Relaxed point defects in CaNbO3 (Pnma)

Each is one defect in a periodic cell, named by the atoms that it adds and removes. Nearby atoms may have rearranged, and its site needn't be the most stable one. Unless it was free, the lattice is the bulk crystal's, which may come from another functional.

One interstitial He atom (Ca16HeNb16O48, net moment 0.1 μB), relaxed in r2SCAN with the lattice free:
81
Lattice="-0.0112 -0.0001 11.0018 5.6683 -7.8868 -5.5066 0.0212 15.773 -22.0036" pbc="T T T"
Ca 3.147 9.814 -21.947
O 4.539 8.138 -20.355
Nb 2.846 11.817 -19.276
Ca 5.41 5.906 -19.22
O 2.722 9.848 -18.812
O 1.179 12.125 -18.186
O 4.008 7.538 -17.603
O 5.533 1.965 -16.999
Nb 5.677 3.934 -16.51
Nb 5.677 7.874 -16.509
Ca 3.135 9.828 -16.467
Nb 0.059 11.837 -16.508
O 0.419 13.79 -16.036
O 1.684 8.226 -15.401
O 1.705 11.42 -15.393
O 4.517 3.574 -14.864
O 4.519 8.238 -14.865
O 3.004 5.903 -14.229
Nb 2.861 3.925 -13.758
Nb 2.859 7.884 -13.754
Ca 0.304 9.879 -13.824
Ca 5.386 5.903 -13.692
O 2.688 9.851 -13.257
O 1.166 7.509 -12.655
O 1.173 12.188 -12.663
O 4.035 4.304 -12.116
O 4.036 7.505 -12.112
O 5.508 1.971 -11.451
Ca 2.328 5.904 -11.257
Nb 5.671 -0.001 -11.001
Ca 3.133 1.992 -10.948
O 0.149 13.796 -10.531
He 4.053 5.907 -10.261
O 1.661 8.215 -9.902
O 1.693 11.466 -9.921
O 4.524 3.679 -9.35
O 4.527 0.341 -9.348
O 2.813 5.908 -8.56
Nb 2.824 3.946 -8.251
Nb 2.824 7.864 -8.252
Ca 0.301 9.851 -8.277
Ca 5.368 -1.986 -8.238
O 2.711 1.961 -7.81
O 1.135 4.214 -7.142
O 1.134 7.596 -7.134
O 3.983 -0.338 -6.622
O 3.986 4.269 -6.598
O 5.527 -5.931 -5.99
Ca 2.558 5.908 -5.558
Nb 5.643 -3.975 -5.508
Nb 5.642 0.01 -5.51
Ca 3.127 1.982 -5.47
O 0.159 5.907 -5.053
O 1.693 0.384 -4.398
O 1.676 3.585 -4.397
O 4.489 -4.33 -3.859
O 4.497 0.36 -3.858
O 3.024 -1.989 -3.196
Ca 0.292 1.934 -2.821
Nb 2.845 -3.96 -2.742
Ca 5.419 -1.979 -2.693
Nb 2.843 -0.004 -2.744
O 2.672 1.967 -2.253
O 1.164 -0.377 -1.654
O 1.158 4.307 -1.656
O 3.989 -3.61 -1.093
O 3.992 -0.349 -1.089
O 5.495 -5.935 -0.456
Ca 2.533 -1.979 -0.078
O 0.054 5.901 0.454
O 1.683 0.344 1.08
O 1.661 3.597 1.103
O 4.515 -4.304 1.654
O 2.972 -1.984 2.262
Nb 2.825 -0.008 2.73
Ca 0.293 1.961 2.725
O 1.158 -0.317 3.815
O 3.97 -3.623 4.373
Ca 2.66 -1.984 5.484
Nb 0.041 -0.025 5.493
Nb -0.006 3.923 5.508

One interstitial H atom (Ca16HNb16O48), relaxed in r2SCAN with the lattice free:
81
Lattice="0.0143 0.0001 11.0249 5.646 7.8228 -5.5051 -0.0284 15.6455 -22.0498" pbc="T T T"
Ca 5.351 21.597 -24.621
O 3.983 19.862 -23.159
O 4.533 19.299 -20.409
Ca 5.41 21.568 -19.362
Nb 2.852 19.554 -19.295
O 2.862 17.588 -18.914
O 1.151 15.443 -18.241
O 3.974 15.305 -17.636
O 3.974 19.869 -17.636
O 5.589 17.587 -16.989
Nb 0.015 11.786 -16.55
Ca 2.497 13.73 -16.554
Ca 3.13 17.587 -16.456
O 0.152 13.785 -16.155
O 1.673 15.928 -15.374
O 4.473 16.014 -14.895
O 4.473 19.161 -14.896
O 2.996 13.683 -14.246
Nb 2.827 15.625 -13.765
Nb 2.827 19.549 -13.765
Ca 5.366 13.578 -13.597
O 2.694 17.588 -13.278
O 1.153 12.109 -12.651
O 1.175 15.27 -12.643
O 3.951 12.151 -12.144
O 3.998 15.315 -12.133
O 5.567 17.588 -11.399
Ca 2.573 13.669 -11.058
Nb -0.013 11.748 -11.005
Nb -0.004 15.624 -11.017
Ca 3.146 17.587 -10.977
O 0.119 13.686 -10.504
O 1.642 11.408 -9.875
O 1.698 15.975 -9.928
O 4.462 11.311 -9.388
O 4.548 15.876 -9.384
O 2.976 13.665 -8.719
Ca 0.265 9.764 -8.256
Nb 2.852 11.708 -8.266
Ca 5.424 13.608 -8.337
Nb 2.866 15.621 -8.27
O 2.631 9.765 -7.731
O 1.168 7.445 -7.168
O 1.169 12.085 -7.169
O 4.008 12.07 -6.632
O 5.514 9.765 -5.95
Ca 2.511 5.8 -5.53
Nb 0.029 7.744 -5.525
Ca 3.087 9.765 -5.411
O 0.167 5.745 -5.129
O 1.688 8.048 -4.425
O 1.688 11.483 -4.426
O 4.48 8.175 -3.862
O 4.48 11.354 -3.862
O 3.008 5.847 -3.221
Ca 0.181 9.764 -2.828
Nb 2.828 7.812 -2.746
Nb 2.828 11.717 -2.746
O 2.514 9.764 -2.4
O 1.189 4.259 -1.618
O 1.167 7.42 -1.626
O 3.964 7.38 -1.119
O 4.795 9.765 -0.946
Nb 0.01 3.905 0.007
Ca 2.587 5.861 -0.033
Nb 0.001 7.781 0.02
Ca 2.791 9.764 -0.031
O 0.133 5.843 0.521
O 1.712 3.555 1.097
O 1.656 8.121 1.15
O 4.476 8.218 1.637
O 2.991 5.864 2.306
Ca 0.392 1.942 2.627
Nb 2.866 7.821 2.759
O 1.18 4.088 3.81
O 4.023 7.459 4.393
H 1.102 1.943 5.157
Nb 0.034 0.338 5.455
Nb 0.033 3.546 5.455
O 1.701 3.601 6.676
Ca 0.311 1.942 8.2

One interstitial N atom (Ca16NNb16O48, net moment 0.1 μB), relaxed in r2SCAN with the lattice free:
81
Lattice="0.0358 0 -11.0427 -5.6139 -7.8921 -5.5028 0.0716 15.7842 -22.0854" pbc="T T T"
O -4.393 7.689 -34.788
O -5.181 5.918 -32.779
O -3.872 8.29 -31.985
Nb -2.727 7.92 -30.334
Ca -0.166 13.81 -30.256
O -2.853 9.87 -29.834
O -4.384 4.255 -29.205
O -4.384 7.58 -29.205
O -1.555 12.212 -28.708
Ca -3.02 5.918 -27.595
Nb 0.077 11.852 -27.578
Ca -2.501 9.953 -27.402
O -5.452 5.918 -27.105
O -3.878 3.642 -26.489
O -3.878 8.194 -26.489
O -1.031 11.468 -25.927
O -2.663 5.918 -25.195
Ca 0.081 13.81 -24.918
Ca -5.283 2.008 -24.802
Nb -2.742 7.924 -24.843
O -2.774 9.895 -24.548
O -4.448 0.204 -23.673
O -4.428 4.147 -23.746
O -1.655 7.647 -23.167
O -1.59 12.175 -23.203
O -0.056 9.864 -22.483
Ca -2.569 9.967 -22.2
Ca -2.889 5.918 -22.117
Nb 0.015 7.892 -22.056
Nb 0.049 11.839 -22.073
O -5.334 -1.974 -21.774
O -3.934 0.357 -20.916
O -3.908 3.546 -20.942
O -1.095 8.213 -20.398
O -1.132 11.523 -20.439
O -2.731 5.918 -19.753
Nb -2.775 0.015 -19.285
Ca -5.376 1.966 -19.328
Nb -2.763 3.916 -19.291
Ca -0.235 5.918 -19.19
O -2.889 1.965 -18.791
O -4.472 -3.614 -18.186
O -4.472 -0.335 -18.186
O -1.611 4.326 -17.666
O -1.611 7.51 -17.666
O -0.24 9.898 -16.92
Ca -3.133 -1.974 -16.713
Nb 0.054 7.928 -16.583
Ca -2.537 1.883 -16.359
O -3.912 -4.115 -15.463
O -3.912 0.167 -15.463
O -1.083 3.733 -14.892
O -1.083 8.103 -14.892
Ca -0.206 5.918 -13.874
Ca -5.318 -5.957 -13.759
Nb -2.791 -3.65 -13.821
Nb -2.791 -0.299 -13.821
Nb -2.778 3.911 -13.8
O -2.809 1.94 -13.505
N -3.66 -1.974 -13.26
O -4.484 -4.152 -12.631
O -1.626 -0.339 -12.16
O -1.691 4.189 -12.124
O -0.092 1.971 -11.44
Ca -2.605 1.869 -11.157
Ca -2.94 -1.974 -11.023
Nb 0.013 -0.003 -11.03
Nb -0.021 3.944 -11.014
O -0.015 5.918 -10.628
O -3.97 -4.305 -9.873
O -1.168 0.312 -9.396
O -1.131 3.622 -9.355
O -2.702 -1.974 -8.645
Ca -5.412 -5.915 -8.286
Nb -2.811 -3.963 -8.243
O -1.627 -0.377 -6.623
O -0.276 1.937 -5.878
Nb 0.006 -0.016 -5.493
Nb 0.018 3.907 -5.541
O -2.001 -1.974 -3.769
O -1.103 0.368 -3.841

One interstitial F atom (Ca16FNb16O48, net moment 0.3 μB), relaxed in r2SCAN with the lattice free:
81
Lattice="0.0167 0 -11.036 -5.6377 -7.8816 -5.5093 0.0335 15.7631 -22.072" pbc="T T T"
F -3.621 9.842 -34.63
O -5.362 5.939 -32.71
O -3.973 8.246 -31.975
Nb -2.802 7.857 -30.333
Ca -0.235 13.771 -30.296
O -2.923 9.842 -29.925
O -4.463 4.293 -29.229
O -4.447 7.532 -29.209
O -1.637 12.165 -28.689
Nb -5.599 3.932 -27.583
Nb 0.023 11.854 -27.568
Ca -3.061 5.937 -27.544
Ca -2.612 9.842 -27.549
O -5.51 5.907 -27.122
O -3.921 3.653 -26.487
O -3.995 8.232 -26.465
O -1.025 11.885 -25.918
O -2.713 5.944 -25.197
O -2.077 9.842 -25.25
Nb -2.802 3.951 -24.818
Nb -2.799 7.994 -24.795
Nb -2.799 11.689 -24.795
Ca -0.266 13.812 -24.847
Ca -5.354 1.96 -24.75
O -4.468 7.473 -23.753
O -4.507 -0.256 -23.733
O -4.507 4.176 -23.733
O -1.663 7.654 -23.118
O -1.663 12.029 -23.118
O -0.008 9.842 -22.505
Ca -3.048 5.957 -22.162
Ca -2.399 9.842 -21.77
O -5.379 -2.019 -21.674
O -3.952 0.341 -20.97
O -3.952 3.579 -20.97
O -1.107 8.225 -20.39
O -1.107 11.458 -20.39
O -2.675 5.907 -19.804
Ca -5.459 1.96 -19.445
Nb -2.832 -0.02 -19.308
Nb -2.832 3.94 -19.308
Ca -0.252 5.912 -19.26
O -2.936 1.96 -18.854
O -4.464 -3.612 -18.173
O -4.48 -0.373 -18.193
O -1.654 4.318 -17.683
O -1.654 7.519 -17.653
O -0.213 9.842 -16.833
Ca -3.077 -2.017 -16.508
Nb -5.616 -0.012 -16.547
Ca -2.641 1.96 -16.498
Nb 0.007 7.829 -16.532
O -5.527 -1.987 -16.086
O -3.938 0.267 -15.451
O -4.012 -4.312 -15.429
O -1.149 3.678 -14.892
O -1.042 7.798 -14.882
O -2.73 -2.024 -14.161
Ca -5.551 -5.921 -13.814
Nb -2.819 -0.031 -13.782
Ca -0.282 5.872 -13.811
O -2.909 1.96 -13.393
O -4.485 -3.552 -12.717
O -1.68 -0.349 -12.133
O -1.68 4.27 -12.133
O -0.148 1.96 -11.534
Ca -3.065 -2.037 -11.126
Nb 0 -0.008 -11.033
Ca -2.541 1.96 -10.999
Nb 0 3.928 -11.033
O -4.006 -4.326 -9.903
O -1.189 0.338 -9.4
O -1.189 3.582 -9.4
O -2.692 -1.987 -8.768
Ca -5.393 -5.921 -8.363
Nb -2.835 -3.937 -8.261
O -1.671 -0.398 -6.647
O -0.334 1.96 -5.919
Nb -0.011 0.012 -5.54
Nb -0.011 3.908 -5.54
O -1.166 0.242 -3.856

One interstitial Co atom (Ca16CoNb16O48, net moment 0.9 μB), relaxed in r2SCAN with the lattice free:
81
Lattice="0.0824 0.0297 11.0439 5.582 7.8958 -5.4586 -0.1757 15.7701 -22.0455" pbc="T T T"
Ca 5.16 21.639 -24.681
O 3.895 20.242 -23.239
Nb 5.265 19.72 -21.842
O 4.739 19.518 -19.882
Nb 2.776 19.727 -19.375
Nb 2.651 15.761 -19.224
Ca 5.246 21.693 -19.104
O 2.599 17.752 -18.83
O 1.028 15.407 -18.117
O 3.837 15.436 -17.592
O 3.802 20.078 -17.534
O 5.348 17.778 -16.899
Ca 2.339 13.695 -16.566
Nb -0.125 15.794 -16.523
Nb 5.476 15.795 -16.468
Ca 2.929 17.852 -16.455
Nb 5.463 19.743 -16.438
O -0.065 13.82 -16.018
O 1.525 16.091 -15.398
O 4.38 16.103 -14.819
O 4.302 19.422 -14.796
O 2.844 13.795 -14.235
Nb 2.705 15.765 -13.795
Ca 5.289 13.733 -13.722
O 2.551 17.748 -13.38
O 1.095 15.447 -12.597
O 1.173 12.216 -12.523
O 3.935 12.173 -12.173
O 3.867 15.4 -12.099
O 5.3 17.79 -11.334
Ca 2.888 17.311 -11.079
Ca 2.471 13.73 -11.022
O 0.001 13.817 -10.547
O 1.578 8.284 -9.872
O 1.511 11.51 -9.796
O 1.51 16.049 -9.785
O 4.273 11.468 -9.448
O 4.383 16.077 -9.322
O 2.869 13.809 -8.653
Ca 0.156 9.95 -8.25
Nb 2.739 7.919 -8.177
Nb 2.73 11.843 -8.179
Ca 5.254 13.935 -8.188
O 2.603 9.888 -7.736
O 1.064 7.582 -7.153
O 1.069 12.194 -7.06
O 3.92 7.592 -6.574
O 3.877 12.177 -6.553
O 5.51 9.864 -5.951
Ca 2.516 5.833 -5.513
Nb -0.032 7.889 -5.504
Nb 5.57 7.889 -5.448
Ca 3.105 9.989 -5.405
O 0.097 5.906 -5.072
O 1.608 8.247 -4.379
O 1.65 11.536 -4.375
O 4.416 8.276 -3.854
O 4.458 11.52 -3.867
O 2.845 5.932 -3.14
Nb 2.793 7.923 -2.747
Ca 0.272 9.778 -2.739
Nb 2.796 11.871 -2.748
Nb 2.668 3.956 -2.594
O 2.657 9.904 -2.273
O 0.705 4.165 -2.089
O 1.144 7.636 -1.606
O 4.017 7.665 -1.143
O 5.525 9.896 -0.381
Nb 0.179 3.963 -0.128
Co 2.81 3.957 0.039
Ca 2.639 6.402 0.15
Ca 3.057 9.983 0.095
O 0.227 5.924 0.406
O 1.549 3.444 1.27
O 4.432 8.266 1.669
O 2.974 5.966 2.452
Ca 0.284 2.045 2.709
O 1.223 4.29 3.87
Nb 0.065 3.971 5.511
O 1.721 3.635 6.607
Ca 0.28 2.02 8.178
